Relaxed structures: GaSb/InAs0.75P0.0625Sb0.1875 on AlAs0.125Sb0.875(110)

Each layer is strained to the substrate's lattice, and an alloy is one quasirandom cell.

Bulk GaSb, strained in its (110) plane (GaSb), relaxed in r2SCAN+rVV10:
{"group": "Imm2", "cell": {"a": 4.315, "b": 4.323, "c": 6.102}, "sites": [["Ga", "2a", 0, 0, 0], ["Sb", "2b", 0, 0.5, 0.25]]}

Bulk InAs0.75P0.0625Sb0.1875, strained in its (110) plane (12 As, 16 In, 1 P and 3 Sb atoms), relaxed in r2SCAN+rVV10:
32
Lattice="8.6295 0 0 0 12.204 0 0 0 8.7657" pbc="T T T"
As 2.172 4.595 1.111
As 6.458 4.6 1.121
In 0.018 6.091 1.096
In 4.297 6.113 1.11
As 2.172 10.647 1.11
P 6.45 10.642 1.115
In 4.337 12.146 1.104
In 8.595 12.065 1.174
As 0.03 1.509 3.229
As 4.288 1.502 3.247
In 6.47 2.977 3.199
As 4.292 7.632 3.249
In 6.461 9.098 3.16
In 2.165 3.073 3.26
As 0.024 7.63 3.25
In 2.17 9.161 3.269
In 0.093 0.009 5.375
In 4.235 0.087 5.479
As 2.176 4.6 5.457
Sb 6.461 4.587 5.464
In 0.08 6.2 5.481
In 4.241 6.225 5.469
As 2.183 10.642 5.464
Sb 6.458 10.639 5.469
Sb 0.022 1.503 7.703
As 4.276 1.5 7.717
In 2.239 3.157 7.685
As 0.024 7.633 7.711
As 4.293 7.636 7.711
In 2.157 9.183 7.69
In 6.374 3.058 7.769
In 6.474 9.123 7.806

A superlattice of the two layers (24 As, 32 Ga, 32 In, 2 P and 38 Sb atoms), relaxed in r2SCAN:
128
Lattice="8.6295 0 0 0 12.204 0 0 0 34.8222" pbc="T T T"
Ga 4.301 0.106 1.033
Ga 0.011 6.21 1.024
Sb 2.175 4.714 1.147
Sb 6.455 4.718 1.144
Ga 4.305 6.247 1.06
Sb 6.45 10.757 1.144
Ga 0.008 0.021 1.169
Sb 2.176 10.753 1.162
Sb 4.323 1.632 3.216
Sb 8.621 7.733 3.217
Sb 8.621 1.634 3.265
Ga 2.16 3.148 3.277
Ga 6.469 3.178 3.288
Sb 4.322 7.731 3.258
Ga 2.165 9.236 3.309
Ga 6.463 9.265 3.313
Ga 0 0.116 5.431
Ga 4.315 0.109 5.393
Sb 2.154 4.673 5.438
Ga -0.001 6.208 5.39
Ga 4.315 6.193 5.411
Sb 2.154 10.788 5.444
Sb 6.475 4.676 5.456
Sb 6.475 10.79 5.461
Sb 0.001 1.629 7.595
Sb 4.313 1.625 7.569
Ga 6.472 3.15 7.611
Ga 2.157 3.155 7.607
Sb 0.001 7.729 7.566
Sb 4.313 7.727 7.573
Ga 2.158 9.259 7.603
Ga 6.471 9.255 7.614
Ga 0.001 0.098 9.746
Ga 4.314 0.103 9.737
Ga 0.001 6.206 9.733
Ga 4.315 6.207 9.737
Sb 2.159 4.681 9.768
Sb 6.471 4.68 9.765
Sb 2.158 10.778 9.768
Sb 6.471 10.776 9.78
Sb 0.004 1.633 11.895
Sb 4.312 1.632 11.897
Ga 2.158 3.167 11.944
Ga 6.472 3.155 11.928
Sb 0.003 7.729 11.898
Sb 4.312 7.729 11.898
Ga 2.159 9.258 11.936
Ga 6.471 9.251 11.949
Ga 0.001 0.1 14.038
Ga 4.315 0.103 14.051
Sb 2.158 4.683 14.123
Sb 6.472 4.686 14.088
Ga 4.317 6.215 14.059
Ga 8.627 6.217 14.063
Sb 2.158 10.776 14.106
Sb 6.472 10.782 14.112
Sb 4.33 1.615 16.212
Sb 8.617 1.618 16.185
Sb 4.333 7.74 16.213
Sb 8.612 7.742 16.22
Ga 2.158 3.122 16.282
Ga 6.474 3.159 16.25
Ga 2.159 9.236 16.275
Ga 6.471 9.302 16.323
As 2.154 4.459 18.338
As 6.477 4.454 18.331
As 2.156 10.58 18.326
P 6.473 10.569 18.33
In 0.008 5.984 18.424
In 4.309 5.967 18.4
In 4.352 12.051 18.414
In 8.592 12.054 18.373
In 6.47 2.849 20.433
In 6.467 8.987 20.365
As 0.037 1.399 20.5
In 2.163 2.972 20.518
As 4.286 7.525 20.512
In 2.165 9.073 20.49
As 4.281 1.393 20.556
As 0.029 7.527 20.557
In 0.092 12.089 22.638
As 2.181 4.505 22.711
Sb 6.457 4.484 22.691
In 4.244 6.136 22.746
As 2.188 10.527 22.711
Sb 6.453 10.519 22.693
In 0.079 6.094 22.78
In 4.236 12.18 22.778
In 2.235 3.052 24.931
In 2.156 9.076 24.942
Sb 0.019 1.393 24.962
As 4.277 1.399 25.001
In 6.374 2.959 25.006
As 0.022 7.528 24.999
As 4.294 7.532 24.991
In 6.474 9.021 25.047
As 2.171 4.487 27.126
As 6.458 4.491 27.135
In 0.017 5.985 27.148
As 2.17 10.544 27.128
P 6.452 10.542 27.12
In 4.338 12.042 27.15
In 4.298 6.006 27.155
In 8.595 11.969 27.215
In 6.469 2.873 29.216
In 6.46 9.003 29.164
As 0.025 1.396 29.287
As 4.292 1.391 29.298
In 2.165 2.953 29.263
As 0.017 7.526 29.299
As 4.296 7.527 29.297
In 2.168 9.051 29.279
As 2.176 4.497 31.438
Sb 6.462 4.474 31.488
In 0.083 6.087 31.529
In 4.241 6.113 31.521
As 2.181 10.538 31.47
Sb 6.459 10.534 31.477
In 0.094 12.113 31.455
In 4.233 12.182 31.539
In 2.237 3.108 33.681
In 2.156 9.113 33.703
Sb 0.039 1.423 33.79
As 4.253 1.421 33.77
In 6.369 2.951 33.798
As 0.044 7.524 33.765
As 4.274 7.53 33.776
In 6.476 8.978 33.781
